Relaxed structures from a DFT study of the fcc Rh(111) / 7.1 O atoms per nm² / fcc Rh(111) junction

They can include metastable forms and reference structures, such as a clean host or a free molecule. Learned potentials proposed many of the starting structures, and made any amorphous part.

The stack (4 O and 88 Rh atoms), relaxed in r2SCAN under constraints:
92
Lattice="8.0627 0 0 -4.0313 6.9825 0 0 0 34" pbc="T T F"
Rh 0 1.552 6.5
Rh 2.688 1.552 6.5
Rh 5.375 1.552 6.5
Rh -1.344 3.879 6.5
Rh 1.344 3.879 6.5
Rh 4.031 3.879 6.5
Rh -2.688 6.207 6.5
Rh 0 6.207 6.5
Rh 2.688 6.207 6.5
Rh 1.344 0.776 8.694
Rh 4.031 0.776 8.694
Rh 6.719 0.776 8.694
Rh 0 3.103 8.694
Rh 2.688 3.103 8.694
Rh 5.375 3.103 8.694
Rh -1.344 5.431 8.694
Rh 1.344 5.431 8.694
Rh 4.031 5.431 8.694
Rh 5.378 4.641 10.827
Rh 2.701 0.001 10.852
Rh 5.371 0.006 10.881
Rh 8.046 0.007 10.859
Rh 1.34 2.322 10.867
Rh 4.03 2.321 10.855
Rh 6.72 2.321 10.855
Rh -0.006 4.655 10.878
Rh 2.686 4.655 10.866
Rh -2.682 6.184 12.924
Rh 3.945 3.917 13.047
Rh 0.036 1.547 13.117
Rh 2.676 1.531 13.076
Rh 5.358 1.5 13.114
Rh -1.27 3.906 13.093
Rh 1.347 3.857 13.082
Rh 0.013 6.209 13.148
Rh 2.687 6.216 13.103
O 5.372 3.141 14.268
O -2.618 5.926 14.819
Rh 1.382 2.297 15.32
Rh 2.699 4.739 15.314
Rh 5.427 0.022 15.403
Rh 8.02 0.051 15.423
Rh 0.072 4.653 15.391
Rh 2.884 0.048 15.454
Rh -1.28 2.308 15.464
O 3.207 2.909 15.745
O 5.392 4.507 16.653
Rh 1.424 0.738 17.628
Rh 6.784 0.723 17.646
Rh 0.075 3.061 17.6
Rh -1.212 5.407 17.62
Rh 1.395 5.391 17.633
Rh 4.008 5.435 17.643
Rh 4.114 0.712 17.665
Rh 5.463 2.914 17.706
Rh 2.791 3.022 17.67
Rh 0.069 1.5 19.833
Rh 2.754 1.496 19.84
Rh 1.413 3.82 19.827
Rh 2.747 6.153 19.849
Rh 5.445 1.487 19.885
Rh -1.267 3.822 19.87
Rh 4.091 3.825 19.866
Rh -2.622 6.15 19.855
Rh 0.061 6.141 19.852
Rh 0.055 4.603 22.047
Rh -1.281 2.264 22.061
Rh 1.405 2.272 22.05
Rh 4.094 2.265 22.058
Rh -2.628 4.598 22.053
Rh 2.745 4.601 22.058
Rh -3.973 6.926 22.053
Rh -1.282 6.925 22.051
Rh 1.405 6.915 22.083
Rh 1.406 0.718 24.228
Rh 4.093 0.718 24.228
Rh 6.781 0.718 24.228
Rh 0.062 3.045 24.228
Rh 2.75 3.045 24.228
Rh 5.437 3.045 24.228
Rh -1.282 5.373 24.228
Rh 1.406 5.373 24.228
Rh 4.093 5.373 24.228
Rh 0.062 1.494 26.422
Rh 2.75 1.494 26.422
Rh 5.437 1.494 26.422
Rh -1.282 3.821 26.422
Rh 1.406 3.821 26.422
Rh 4.093 3.821 26.422
Rh -2.626 6.149 26.422
Rh 0.062 6.149 26.422
Rh 2.75 6.149 26.422

The stack (4 O and 89 Rh atoms), relaxed in r2SCAN under constraints:
93
Lattice="8.0627 0 0 -4.0313 6.9825 0 0 0 34" pbc="T T F"
Rh 0 1.552 6.5
Rh 2.688 1.552 6.5
Rh 5.375 1.552 6.5
Rh -1.344 3.879 6.5
Rh 1.344 3.879 6.5
Rh 4.031 3.879 6.5
Rh -2.688 6.207 6.5
Rh 0 6.207 6.5
Rh 2.688 6.207 6.5
Rh 1.344 0.776 8.694
Rh 4.031 0.776 8.694
Rh 6.719 0.776 8.694
Rh 0 3.103 8.694
Rh 2.688 3.103 8.694
Rh 5.375 3.103 8.694
Rh -1.344 5.431 8.694
Rh 1.344 5.431 8.694
Rh 4.031 5.431 8.694
Rh -1.338 2.324 10.86
Rh 1.344 2.325 10.879
Rh 4.026 2.324 10.86
Rh -2.688 4.659 10.86
Rh 0.006 4.657 10.862
Rh 2.681 4.657 10.862
Rh -4.031 6.982 10.879
Rh -1.345 6.982 10.879
Rh 1.344 6.974 10.861
Rh 5.375 1.429 13.062
Rh 0.014 1.543 13.083
Rh 2.674 1.543 13.083
Rh -1.236 3.941 13.062
Rh 1.344 3.885 13.085
Rh 3.924 3.941 13.062
Rh -2.688 6.222 13.083
Rh 0.007 6.203 13.086
Rh 2.681 6.203 13.086
O 5.375 3.104 13.994
Rh 3.934 0.745 15.307
Rh 6.816 0.745 15.308
Rh 0.075 3.035 15.307
Rh 2.613 3.035 15.307
Rh -1.367 5.53 15.307
Rh 4.054 5.53 15.307
Rh 1.344 0.777 15.367
Rh 1.344 5.43 15.448
O 5.375 1.711 16.102
O -1.483 3.799 16.102
O 4.17 3.799 16.102
Rh 0.012 1.543 17.702
Rh 2.675 1.543 17.702
Rh 1.344 3.872 17.672
Rh -2.688 6.221 17.704
Rh -0.003 6.207 17.672
Rh 2.69 6.207 17.673
Rh 5.375 1.547 17.998
Rh -1.341 3.88 17.998
Rh 4.028 3.88 17.998
Rh 1.344 5.428 19.925
Rh 1.344 0.774 19.987
Rh 3.996 0.756 20.02
Rh 6.753 0.756 20.02
Rh 0.033 3.08 20.02
Rh 2.654 3.08 20.02
Rh -1.346 5.469 20.021
Rh 4.033 5.469 20.021
Rh 5.375 3.101 20.108
Rh 5.375 1.542 22.236
Rh -0.001 1.551 22.224
Rh 2.688 1.551 22.224
Rh -1.337 3.882 22.236
Rh 1.343 3.887 22.216
Rh 4.024 3.882 22.236
Rh -2.688 6.205 22.223
Rh 0.007 6.201 22.217
Rh 2.679 6.201 22.217
Rh 1.343 2.326 24.386
Rh 4.031 2.326 24.386
Rh 6.719 2.326 24.386
Rh 0 4.654 24.386
Rh 2.687 4.654 24.386
Rh 5.375 4.654 24.386
Rh -1.344 6.981 24.386
Rh 1.343 6.981 24.386
Rh 4.031 6.981 24.386
Rh 1.343 0.775 26.581
Rh 4.031 0.775 26.581
Rh 6.719 0.775 26.581
Rh 0 3.102 26.581
Rh 2.687 3.102 26.581
Rh 5.375 3.102 26.581
Rh -1.344 5.43 26.581
Rh 1.343 5.43 26.581
Rh 4.031 5.43 26.581

The stack (4 O and 88 Rh atoms), relaxed in r2SCAN under constraints:
92
Lattice="8.0627 0 0 -4.0313 6.9825 0 0 0 34" pbc="T T F"
Rh 0 1.552 6.5
Rh 2.688 1.552 6.5
Rh 5.375 1.552 6.5
Rh -1.344 3.879 6.5
Rh 1.344 3.879 6.5
Rh 4.031 3.879 6.5
Rh -2.688 6.207 6.5
Rh 0 6.207 6.5
Rh 2.688 6.207 6.5
Rh 1.344 0.776 8.694
Rh 4.031 0.776 8.694
Rh 6.719 0.776 8.694
Rh 0 3.103 8.694
Rh 2.688 3.103 8.694
Rh 5.375 3.103 8.694
Rh -1.344 5.431 8.694
Rh 1.344 5.431 8.694
Rh 4.031 5.431 8.694
Rh -1.334 2.316 10.842
Rh 5.373 4.648 10.841
Rh 0.004 4.657 10.85
Rh 2.686 0.006 10.871
Rh 5.383 0.006 10.868
Rh 1.344 2.318 10.88
Rh 4.028 2.324 10.864
Rh 2.688 4.65 10.875
Rh 4.033 6.975 10.87
Rh -1.24 3.895 13.024
Rh -2.652 6.175 12.999
Rh 0.001 1.504 13.1
Rh 2.679 1.534 13.136
Rh 5.375 1.479 13.141
Rh 1.335 3.866 13.082
Rh 3.94 3.905 13.112
Rh 0.001 6.217 13.053
Rh 2.671 6.201 13.1
O 5.425 3.171 14.139
O -2.456 5.883 14.921
Rh -0.048 2.919 15.267
Rh 2.597 3.094 15.349
Rh 1.257 5.498 15.261
Rh 6.694 0.724 15.351
Rh 1.389 0.773 15.442
Rh 4.003 0.793 15.353
Rh 3.837 5.334 15.435
O -0.455 4.722 15.79
O 5.351 3.216 16.571
Rh 5.307 0.022 17.563
Rh 8 0.027 17.628
Rh 1.286 2.347 17.609
Rh 3.907 2.327 17.561
Rh 6.73 2.298 17.595
Rh 2.588 4.669 17.602
Rh 2.636 0.042 17.654
Rh -0.101 4.707 17.711
Rh 5.281 4.793 17.681
Rh -0.06 1.587 19.82
Rh 2.631 1.601 19.822
Rh 5.315 1.586 19.826
Rh 1.278 3.913 19.825
Rh 3.959 3.917 19.846
Rh 2.619 6.238 19.806
Rh -2.744 6.252 19.849
Rh -0.052 6.25 19.826
Rh -1.408 3.913 19.856
Rh 3.972 0.816 22.031
Rh 6.663 0.81 22.026
Rh -0.058 3.134 22.034
Rh 2.637 3.134 22.022
Rh 5.316 3.14 22.03
Rh -1.404 5.475 22.037
Rh 1.288 5.467 22.034
Rh 3.974 5.476 22.037
Rh 1.286 0.823 22.059
Rh 2.629 0.037 24.205
Rh 5.316 0.037 24.205
Rh 8.004 0.037 24.205
Rh 1.285 2.365 24.205
Rh 3.973 2.365 24.205
Rh 6.66 2.365 24.205
Rh -0.059 4.692 24.205
Rh 2.629 4.692 24.205
Rh 5.316 4.692 24.205
Rh -0.059 1.589 26.399
Rh 2.629 1.589 26.399
Rh 5.316 1.589 26.399
Rh -1.403 3.916 26.399
Rh 1.285 3.916 26.399
Rh 3.973 3.916 26.399
Rh -2.746 6.244 26.399
Rh -0.059 6.244 26.399
Rh 2.629 6.244 26.399

The stack (4 O and 90 Rh atoms), relaxed in r2SCAN under constraints:
94
Lattice="8.0627 0 0 -4.0313 6.9825 0 0 0 34" pbc="T T F"
Rh 0 1.552 6.5
Rh 2.688 1.552 6.5
Rh 5.375 1.552 6.5
Rh -1.344 3.879 6.5
Rh 1.344 3.879 6.5
Rh 4.031 3.879 6.5
Rh -2.688 6.207 6.5
Rh 0 6.207 6.5
Rh 2.688 6.207 6.5
Rh 1.344 0.776 8.694
Rh 4.031 0.776 8.694
Rh 6.719 0.776 8.694
Rh 0 3.103 8.694
Rh 2.688 3.103 8.694
Rh 5.375 3.103 8.694
Rh -1.344 5.431 8.694
Rh 1.344 5.431 8.694
Rh 4.031 5.431 8.694
Rh 4.026 2.336 10.841
Rh 2.687 4.643 10.849
Rh 2.687 0.006 10.87
Rh -1.341 2.326 10.86
Rh 1.347 2.34 10.882
Rh 0.006 4.646 10.874
Rh 5.363 4.651 10.882
Rh 1.351 6.98 10.866
Rh 4.025 6.976 10.868
Rh 0.001 1.562 13.045
Rh 5.382 1.56 13.029
Rh 0.012 6.192 13.041
Rh 2.675 1.571 13.069
Rh -1.34 3.861 13.062
Rh 1.344 3.883 13.141
Rh 4.018 3.881 13.101
Rh -2.701 6.221 13.07
Rh 2.678 6.194 13.067
Rh 4.032 0.772 15.116
Rh -1.332 5.441 15.126
Rh 6.659 0.715 15.187
Rh 1.471 0.875 15.309
Rh 5.268 3.165 15.3
Rh 4.022 5.327 15.326
Rh 2.698 3.135 15.424
Rh 0.135 3.187 15.411
Rh 1.342 5.434 15.425
O 0.072 0.011 16.362
O 6.699 2.336 16.358
O 4.103 0.77 17.066
O -1.365 5.428 17.07
Rh 1.341 2.329 18.003
Rh 0.134 4.576 18.017
Rh 2.697 4.628 18.004
Rh 4.021 2.436 18.102
Rh 5.266 4.599 18.127
Rh 1.47 6.889 18.119
Rh 2.627 0.066 18.24
Rh 0 0.009 18.312
Rh -1.333 2.323 18.301
Rh 1.343 3.88 20.287
Rh 4.017 3.882 20.326
Rh 5.361 1.542 20.357
Rh 0.011 1.571 20.386
Rh 2.677 1.569 20.36
Rh -1.341 3.902 20.366
Rh -2.682 6.203 20.398
Rh 0 6.202 20.382
Rh 2.674 6.192 20.358
Rh 5.362 3.112 22.546
Rh 1.346 5.423 22.546
Rh 1.35 0.783 22.562
Rh 4.024 0.788 22.559
Rh 6.718 0.774 22.557
Rh 0.005 3.118 22.553
Rh 2.686 3.12 22.578
Rh -1.342 5.438 22.568
Rh 4.025 5.427 22.586
Rh -0.001 0.005 24.733
Rh 2.687 0.005 24.733
Rh 5.374 0.005 24.733
Rh -1.345 2.332 24.733
Rh 1.343 2.332 24.733
Rh 4.03 2.332 24.733
Rh -2.688 4.66 24.733
Rh -0.001 4.66 24.733
Rh 2.687 4.66 24.733
Rh -0.001 1.557 26.927
Rh 2.687 1.557 26.927
Rh 5.374 1.557 26.927
Rh -1.345 3.884 26.927
Rh 1.343 3.884 26.927
Rh 4.03 3.884 26.927
Rh -2.688 6.212 26.927
Rh -0.001 6.212 26.927
Rh 2.687 6.212 26.927

One of the parted halves (2 O and 36 Rh atoms), relaxed in r2SCAN with the first 18 atoms held:
38
Lattice="8.0627 0 0 -4.0313 6.9825 0 0 0 34" pbc="T T F"
Rh 0 1.552 6.5
Rh 2.688 1.552 6.5
Rh 5.375 1.552 6.5
Rh -1.344 3.879 6.5
Rh 1.344 3.879 6.5
Rh 4.031 3.879 6.5
Rh -2.688 6.207 6.5
Rh 0 6.207 6.5
Rh 2.688 6.207 6.5
Rh 1.344 0.776 8.694
Rh 4.031 0.776 8.694
Rh 6.719 0.776 8.694
Rh 0 3.103 8.694
Rh 2.688 3.103 8.694
Rh 5.375 3.103 8.694
Rh -1.344 5.431 8.694
Rh 1.344 5.431 8.694
Rh 4.031 5.431 8.694
Rh 1.343 2.325 10.789
Rh 5.375 4.653 10.815
Rh 1.343 6.981 10.802
Rh 2.693 0.006 10.868
Rh 8.057 0.006 10.867
Rh 4.026 2.316 10.868
Rh 6.723 2.316 10.868
Rh 0.009 4.653 10.868
Rh 2.678 4.653 10.867
Rh -1.379 3.9 13.003
Rh 4.066 3.9 13.004
Rh -2.688 6.167 13.006
Rh 0.009 1.556 13.068
Rh 2.678 1.556 13.068
Rh 5.375 1.59 13.086
Rh 1.343 3.867 13.069
Rh -0.03 6.189 13.078
Rh 2.717 6.189 13.079
O 5.375 0.002 14.261
O 1.343 2.326 14.305

One of the parted halves (2 O and 52 Rh atoms), relaxed in r2SCAN with the first 18 atoms held:
54
Lattice="8.0627 0 0 -4.0313 6.9825 0 0 0 34" pbc="T T F"
Rh 2.629 0.037 24.205
Rh 5.316 0.037 24.205
Rh 8.004 0.037 24.205
Rh 1.285 2.365 24.205
Rh 3.973 2.365 24.205
Rh 6.66 2.365 24.205
Rh -0.059 4.692 24.205
Rh 2.629 4.692 24.205
Rh 5.316 4.692 24.205
Rh -0.059 1.589 26.399
Rh 2.629 1.589 26.399
Rh 5.316 1.589 26.399
Rh -1.403 3.916 26.399
Rh 1.285 3.916 26.399
Rh 3.973 3.916 26.399
Rh -2.746 6.244 26.399
Rh -0.059 6.244 26.399
Rh 2.629 6.244 26.399
O 2.676 1.583 14.29
O -1.364 2.401 14.494
Rh 2.645 3.191 15.444
Rh 1.309 0.749 15.48
Rh 3.931 0.693 15.488
Rh 6.623 0.796 15.459
Rh -0.018 3.192 15.476
Rh 1.31 5.457 15.539
Rh 3.904 5.543 15.552
Rh 5.311 0.059 17.643
Rh 3.994 2.372 17.639
Rh -0.119 4.688 17.598
Rh 5.32 4.688 17.612
Rh 2.629 -0.001 17.657
Rh 8.013 0.057 17.665
Rh 1.285 2.363 17.674
Rh 6.633 2.391 17.661
Rh 2.641 4.669 17.66
Rh -0.052 1.583 19.83
Rh 2.631 1.583 19.823
Rh 5.313 1.58 19.817
Rh -1.399 3.915 19.816
Rh 1.285 3.92 19.816
Rh 3.972 3.914 19.813
Rh -2.747 6.238 19.825
Rh -0.055 6.236 19.814
Rh 2.63 6.237 19.873
Rh 1.283 0.81 22.016
Rh 3.977 0.813 22.037
Rh 6.657 0.817 22.04
Rh -0.066 3.144 22.043
Rh 2.631 3.14 22.012
Rh 5.318 3.142 22.035
Rh -1.404 5.465 22.03
Rh 1.281 5.465 22.039
Rh 3.971 5.463 22.045

One of the parted halves (2 O and 43 Rh atoms), relaxed in r2SCAN with the first 18 atoms held:
45
Lattice="8.0627 0 0 -4.0313 6.9825 0 0 0 34" pbc="T T F"
Rh 0 1.552 6.5
Rh 2.688 1.552 6.5
Rh 5.375 1.552 6.5
Rh -1.344 3.879 6.5
Rh 1.344 3.879 6.5
Rh 4.031 3.879 6.5
Rh -2.688 6.207 6.5
Rh 0 6.207 6.5
Rh 2.688 6.207 6.5
Rh 1.344 0.776 8.694
Rh 4.031 0.776 8.694
Rh 6.719 0.776 8.694
Rh 0 3.103 8.694
Rh 2.688 3.103 8.694
Rh 5.375 3.103 8.694
Rh -1.344 5.431 8.694
Rh 1.344 5.431 8.694
Rh 4.031 5.431 8.694
Rh 2.702 4.655 10.837
Rh 1.339 2.334 10.869
Rh 4.047 2.326 10.878
Rh 6.715 2.323 10.878
Rh -2.685 4.65 10.885
Rh 0.011 4.655 10.862
Rh -1.336 6.976 10.864
Rh 1.349 6.973 10.869
Rh 4.031 6.976 10.87
Rh -0.004 1.553 13.046
Rh 2.698 1.555 13.012
Rh 2.679 6.232 13.034
Rh 5.368 1.583 13.094
Rh -1.337 3.886 13.073
Rh 1.339 3.877 13.05
Rh 4.055 3.877 13.096
Rh -2.648 6.18 13.085
Rh -0.039 6.195 13.077
Rh 3.933 5.555 15.149
Rh 1.337 0.726 15.208
Rh 4.043 0.679 15.206
Rh -0.008 3.198 15.241
Rh 2.656 3.165 15.231
Rh 1.354 5.432 15.17
Rh 6.66 0.781 15.303
O 2.745 1.532 16.334
O -1.298 2.373 16.28

One of the parted halves (2 O and 45 Rh atoms), relaxed in r2SCAN with the first 18 atoms held:
47
Lattice="8.0627 0 0 -4.0313 6.9825 0 0 0 34" pbc="T T F"
Rh 2.629 0.037 24.205
Rh 5.316 0.037 24.205
Rh 8.004 0.037 24.205
Rh 1.285 2.365 24.205
Rh 3.973 2.365 24.205
Rh 6.66 2.365 24.205
Rh -0.059 4.692 24.205
Rh 2.629 4.692 24.205
Rh 5.316 4.692 24.205
Rh -0.059 1.589 26.399
Rh 2.629 1.589 26.399
Rh 5.316 1.589 26.399
Rh -1.403 3.916 26.399
Rh 1.285 3.916 26.399
Rh 3.973 3.916 26.399
Rh -2.746 6.244 26.399
Rh -0.059 6.244 26.399
Rh 2.629 6.244 26.399
O 3.97 0.808 16.363
O 3.973 5.462 16.423
Rh 2.639 0.044 17.61
Rh 5.3 0.044 17.609
Rh 8.001 0.069 17.615
Rh 3.97 2.343 17.611
Rh 2.594 4.672 17.611
Rh 5.349 4.671 17.611
Rh -1.372 2.381 17.695
Rh 1.252 2.382 17.695
Rh -0.061 4.653 17.694
Rh -0.061 1.575 19.827
Rh 2.626 1.587 19.848
Rh 5.316 1.587 19.848
Rh -1.415 3.921 19.828
Rh 1.294 3.921 19.828
Rh 3.971 3.908 19.831
Rh -2.743 6.245 19.832
Rh -0.061 6.24 19.849
Rh 2.622 6.245 19.831
Rh 1.278 0.814 22.013
Rh 3.972 0.813 22.026
Rh 6.665 0.813 22.013
Rh 2.625 3.147 22.013
Rh 5.318 3.147 22.013
Rh -1.407 5.464 22.013
Rh 1.287 5.464 22.013
Rh -0.059 3.14 22.064
Rh 3.972 5.468 22.071

One of the parted halves (1 O and 36 Rh atoms), relaxed in r2SCAN with the first 18 atoms held:
37
Lattice="8.0627 0 0 -4.0313 6.9825 0 0 0 34" pbc="T T F"
Rh 0 1.552 6.5
Rh 2.688 1.552 6.5
Rh 5.375 1.552 6.5
Rh -1.344 3.879 6.5
Rh 1.344 3.879 6.5
Rh 4.031 3.879 6.5
Rh -2.688 6.207 6.5
Rh 0 6.207 6.5
Rh 2.688 6.207 6.5
Rh 1.344 0.776 8.694
Rh 4.031 0.776 8.694
Rh 6.719 0.776 8.694
Rh 0 3.103 8.694
Rh 2.688 3.103 8.694
Rh 5.375 3.103 8.694
Rh -1.344 5.431 8.694
Rh 1.344 5.431 8.694
Rh 4.031 5.431 8.694
Rh -1.343 2.328 10.838
Rh 1.347 2.329 10.834
Rh 4.028 2.329 10.834
Rh 2.688 4.651 10.833
Rh -4.028 6.98 10.84
Rh 1.341 6.98 10.84
Rh 2.688 0.003 10.861
Rh 0.005 4.65 10.859
Rh 5.371 4.65 10.859
Rh -0.037 1.532 13.001
Rh 5.413 1.533 13.002
Rh -1.343 3.871 13.003
Rh -2.692 6.21 13.002
Rh 0.006 6.209 13.003
Rh 2.688 6.252 13.003
Rh 2.688 1.524 13.092
Rh 1.317 3.898 13.089
Rh 4.058 3.898 13.09
O 2.687 3.106 14.285

One of the parted halves (3 O and 52 Rh atoms), relaxed in r2SCAN with the first 18 atoms held:
55
Lattice="8.0627 0 0 -4.0313 6.9825 0 0 0 34" pbc="T T F"
Rh 2.629 0.037 24.205
Rh 5.316 0.037 24.205
Rh 8.004 0.037 24.205
Rh 1.285 2.365 24.205
Rh 3.973 2.365 24.205
Rh 6.66 2.365 24.205
Rh -0.059 4.692 24.205
Rh 2.629 4.692 24.205
Rh 5.316 4.692 24.205
Rh -0.059 1.589 26.399
Rh 2.629 1.589 26.399
Rh 5.316 1.589 26.399
Rh -1.403 3.916 26.399
Rh 1.285 3.916 26.399
Rh 3.973 3.916 26.399
Rh -2.746 6.244 26.399
Rh -0.059 6.244 26.399
Rh 2.629 6.244 26.399
O 2.849 1.622 14.206
O 0.03 4.53 14.464
O -2.832 6.12 14.489
Rh 1.361 0.825 15.342
Rh 3.868 5.373 15.429
Rh 6.649 0.807 15.544
Rh 4.12 0.932 15.478
Rh -0.079 3.003 15.486
Rh 2.685 3.125 15.507
Rh 1.275 5.484 15.494
Rh 2.638 0.019 17.642
Rh 5.303 0.022 17.645
Rh 8.034 0.032 17.64
Rh 1.289 2.35 17.646
Rh 6.625 2.405 17.611
Rh 5.306 4.69 17.636
Rh 4.005 2.377 17.673
Rh -0.087 4.689 17.664
Rh 2.622 4.679 17.656
Rh -0.061 1.586 19.813
Rh 2.629 1.592 19.828
Rh 5.323 1.586 19.821
Rh -1.408 3.914 19.811
Rh 3.965 3.92 19.827
Rh -2.744 6.247 19.808
Rh -0.053 6.246 19.813
Rh 1.278 3.909 19.856
Rh 2.64 6.244 19.867
Rh 1.284 0.814 22.01
Rh 3.974 0.81 22.039
Rh 6.658 0.817 22.04
Rh -0.066 3.143 22.035
Rh 2.633 3.145 22.02
Rh 5.318 3.144 22.034
Rh -1.404 5.469 22.035
Rh 1.281 5.473 22.04
Rh 3.976 5.477 22.043

One of the parted halves (2 O and 36 Rh atoms), relaxed in r2SCAN with the first 18 atoms held:
38
Lattice="8.0627 0 0 -4.0313 6.9825 0 0 0 34" pbc="T T F"
Rh 0 1.552 6.5
Rh 2.688 1.552 6.5
Rh 5.375 1.552 6.5
Rh -1.344 3.879 6.5
Rh 1.344 3.879 6.5
Rh 4.031 3.879 6.5
Rh -2.688 6.207 6.5
Rh 0 6.207 6.5
Rh 2.688 6.207 6.5
Rh 1.344 0.776 8.694
Rh 4.031 0.776 8.694
Rh 6.719 0.776 8.694
Rh 0 3.103 8.694
Rh 2.688 3.103 8.694
Rh 5.375 3.103 8.694
Rh -1.344 5.431 8.694
Rh 1.344 5.431 8.694
Rh 4.031 5.431 8.694
Rh 1.343 2.328 10.813
Rh 4.039 2.324 10.848
Rh 6.715 2.321 10.841
Rh 0.003 4.661 10.839
Rh -1.339 6.976 10.849
Rh 1.346 6.981 10.808
Rh 8.053 0.001 10.877
Rh -2.683 4.651 10.855
Rh 2.679 4.661 10.877
Rh 2.701 1.545 12.981
Rh 4.029 3.866 13.011
Rh -2.675 6.219 13.012
Rh 0.034 1.55 13.074
Rh 5.347 1.58 13.085
Rh -1.36 3.892 13.091
Rh 1.365 3.854 13.072
Rh -0.033 6.223 13.081
Rh 2.719 6.19 13.084
O 5.378 0.004 14.267
O 0.009 3.102 14.304

One of the parted halves (2 O and 52 Rh atoms), relaxed in r2SCAN with the first 18 atoms held:
54
Lattice="8.0627 0 0 -4.0313 6.9825 0 0 0 34" pbc="T T F"
Rh 2.629 0.037 24.205
Rh 5.316 0.037 24.205
Rh 8.004 0.037 24.205
Rh 1.285 2.365 24.205
Rh 3.973 2.365 24.205
Rh 6.66 2.365 24.205
Rh -0.059 4.692 24.205
Rh 2.629 4.692 24.205
Rh 5.316 4.692 24.205
Rh -0.059 1.589 26.399
Rh 2.629 1.589 26.399
Rh 5.316 1.589 26.399
Rh -1.403 3.916 26.399
Rh 1.285 3.916 26.399
Rh 3.973 3.916 26.399
Rh -2.746 6.244 26.399
Rh -0.059 6.244 26.399
Rh 2.629 6.244 26.399
O 2.577 1.618 14.229
O 5.376 -0.001 14.362
Rh 1.28 0.759 15.447
Rh 3.944 0.83 15.449
Rh 2.666 3.166 15.448
Rh 6.732 0.852 15.477
Rh 1.29 5.384 15.478
Rh -0.011 3.11 15.579
Rh 3.969 5.467 15.569
Rh 2.63 0.006 17.639
Rh 8.006 0.044 17.645
Rh 4.002 2.378 17.64
Rh 6.612 2.39 17.617
Rh -0.104 4.719 17.619
Rh 2.624 4.687 17.647
Rh 5.326 4.687 17.619
Rh 5.303 0.043 17.681
Rh 1.286 2.365 17.685
Rh -0.064 1.585 19.82
Rh 2.623 1.591 19.814
Rh 5.309 1.593 19.825
Rh -1.396 3.912 19.82
Rh 1.284 3.921 19.821
Rh 3.973 3.919 19.818
Rh -2.748 6.241 19.817
Rh -0.067 6.247 19.825
Rh 2.633 6.242 19.878
Rh 1.285 0.812 22.01
Rh 3.977 0.811 22.046
Rh 6.66 0.817 22.041
Rh -0.062 3.143 22.041
Rh 2.631 3.143 22.01
Rh 5.32 3.141 22.033
Rh -1.401 5.466 22.033
Rh 1.281 5.468 22.04
Rh 3.976 5.467 22.041

One of the parted halves (2 O and 43 Rh atoms), relaxed in r2SCAN with the first 18 atoms held:
45
Lattice="8.0627 0 0 -4.0313 6.9825 0 0 0 34" pbc="T T F"
Rh 0 1.552 6.5
Rh 2.688 1.552 6.5
Rh 5.375 1.552 6.5
Rh -1.344 3.879 6.5
Rh 1.344 3.879 6.5
Rh 4.031 3.879 6.5
Rh -2.688 6.207 6.5
Rh 0 6.207 6.5
Rh 2.688 6.207 6.5
Rh 1.344 0.776 8.694
Rh 4.031 0.776 8.694
Rh 6.719 0.776 8.694
Rh 0 3.103 8.694
Rh 2.688 3.103 8.694
Rh 5.375 3.103 8.694
Rh -1.344 5.431 8.694
Rh 1.344 5.431 8.694
Rh 4.031 5.431 8.694
Rh -4.025 6.97 10.839
Rh 5.387 0 10.869
Rh 1.335 2.327 10.869
Rh 4.04 2.322 10.865
Rh 6.724 2.317 10.862
Rh -2.683 4.654 10.886
Rh 0.001 4.66 10.877
Rh 2.693 4.657 10.869
Rh -1.335 6.967 10.877
Rh 2.69 1.541 13.011
Rh 1.343 3.881 13.047
Rh 2.661 6.201 13.035
Rh 0 1.557 13.053
Rh 5.367 1.591 13.077
Rh -1.345 3.872 13.073
Rh 4.077 3.858 13.084
Rh -2.672 6.187 13.098
Rh -0.028 6.198 13.093
Rh 3.876 5.453 15.149
Rh 1.277 0.773 15.232
Rh 4.121 0.814 15.206
Rh 6.726 0.766 15.17
Rh -0.087 3.066 15.239
Rh 2.73 3.133 15.207
Rh 1.315 5.48 15.304
O 2.737 1.513 16.337
O -0.017 4.598 16.278

One of the parted halves (2 O and 45 Rh atoms), relaxed in r2SCAN with the first 18 atoms held:
47
Lattice="8.0627 0 0 -4.0313 6.9825 0 0 0 34" pbc="T T F"
Rh 2.629 0.037 24.205
Rh 5.316 0.037 24.205
Rh 8.004 0.037 24.205
Rh 1.285 2.365 24.205
Rh 3.973 2.365 24.205
Rh 6.66 2.365 24.205
Rh -0.059 4.692 24.205
Rh 2.629 4.692 24.205
Rh 5.316 4.692 24.205
Rh -0.059 1.589 26.399
Rh 2.629 1.589 26.399
Rh 5.316 1.589 26.399
Rh -1.403 3.916 26.399
Rh 1.285 3.916 26.399
Rh 3.973 3.916 26.399
Rh -2.746 6.244 26.399
Rh -0.059 6.244 26.399
Rh 2.629 6.244 26.399
O -0.05 3.14 16.4
O -2.74 6.245 16.433
Rh 7.967 0.023 17.614
Rh 2.666 0.055 17.611
Rh 1.314 2.382 17.612
Rh 6.637 2.35 17.594
Rh -0.028 4.704 17.611
Rh 5.287 4.665 17.614
Rh 5.324 0.026 17.686
Rh 3.97 2.374 17.687
Rh 2.64 4.697 17.711
Rh -0.056 1.581 19.843
Rh 2.617 1.582 19.81
Rh 5.323 1.592 19.83
Rh -1.407 3.921 19.84
Rh 3.98 3.916 19.833
Rh -0.069 6.237 19.808
Rh 2.633 6.251 19.832
Rh 1.283 3.914 19.868
Rh -2.744 6.245 19.876
Rh 1.29 0.819 22.019
Rh 6.652 0.815 22.016
Rh -0.059 3.141 22.026
Rh 2.628 3.135 22.025
Rh 5.313 3.135 22.017
Rh -1.395 5.471 22.018
Rh 1.279 5.47 22.026
Rh 3.966 5.465 22.024
Rh 3.975 0.814 22.066
